Relaxed surfaces of SrRuO3 (C2/c)

Miller indices refer to the conventional cell with roughly a = 5.6 Å, b = 9.6 Å, c = 13.9 Å, beta = 92.5°. A slab's termination, or an adsorbate's site, needn't be the most stable one. Unless it was free, the lattice is the bulk crystal's, which may come from another functional.

A (021) slab (54 O, 18 Ru and 18 Sr atoms, net moment 1.8 μB), relaxed in r2SCAN with the first 32 atoms held:
90
Lattice="5.6076 0 0 2.0223 14.7024 0 0 0 28.7305" pbc="T T F"
Sr 2.777 0.701 11.942
Ru 5.217 6.565 12.244
Sr 2.049 12.428 12.546
O 4.572 12.525 12.654
O 4.963 4.938 13.334
O 1.232 7.041 13.311
Sr 5.021 9.886 13.269
O 4.088 2.274 13.41
Sr 2.44 4.796 13.359
O 4.047 7.6 13.45
O 2.218 9.842 13.394
O 1.129 2.652 13.541
Ru 5.6 1.008 13.752
O 6.449 14.164 13.972
O 3.657 14.688 14.209
Ru 2.406 8.121 14.44
Ru 4.826 13.13 14.516
Ru 5.224 3.436 14.593
O 5.995 11.571 14.824
O 3.203 12.095 15.06
Ru 2.03 10.549 15.281
O 6.501 8.905 15.492
O 5.412 1.714 15.639
O 3.582 3.957 15.583
O 3.542 9.283 15.622
O 0.79 4.515 15.722
O 2.667 6.618 15.699
Sr 5.19 6.761 15.674
Sr 2.608 1.671 15.764
O 5.08 13.734 16.378
Sr 1.995 13.831 16.486
Ru 2.413 4.992 16.788
Ru 2.523 8.039 8.232
O 7.501 13.793 8.184
Sr 4.995 14.007 8.306
O 4.219 8.632 8.403
O 6.777 9.211 8.528
O 2.223 6.281 8.596
O 4.995 11.549 8.82
O 1.26 3.714 8.995
Sr 2.177 11.487 8.98
O 4.055 4.167 9.138
Sr 5.273 6.206 9.063
O 4.312 1.376 9.336
Ru 2.803 2.6 9.304
O 1.646 0.974 9.43
Ru 5.253 9.681 9.734
Ru 2.046 14.671 9.888
Ru 2.464 4.906 10.034
O 3.217 13.159 10.421
O 6.057 13.657 10.566
Ru 4.857 12.082 10.748
O 3.74 10.396 10.868
O 5.568 8.092 10.998
O 6.365 10.819 11.034
Sr 5.449 3.149 11.101
O 2.662 3.193 11.141
O 0.802 5.457 11.098
O 3.614 6.156 11.125
Sr 2.389 8.349 11.348
O 0.178 0.69 11.79
Sr 4.876 10.88 17.058
O 1.835 10.863 17.235
O 4.036 5.449 17.836
O 2.147 3.345 17.916
O 4.975 8.375 17.926
O 1.257 0.652 17.989
O 1.242 6.086 17.967
Sr 2.191 8.382 17.98
O 3.945 1.075 18.06
Sr 5.249 3.265 18.078
Ru 4.8 14.148 18.26
O 3.598 12.575 18.454
O 6.428 13.106 18.627
Ru 5.193 6.538 19.036
Ru 2.455 1.864 19.242
Ru 1.996 11.61 19.154
O 5.979 10.589 19.628
Ru 4.814 8.979 19.75
O 3.284 10.158 19.701
O 3.643 7.297 19.923
Sr 5.363 0.258 20.102
Sr 2.419 5.045 20.074
O 5.481 5.091 20.088
O 6.28 7.781 20.11
O 2.662 0.073 20.195
O 0.966 2.401 20.167
O 3.672 2.84 20.174
Sr 4.647 12.289 20.709
O 2.158 12.52 20.834
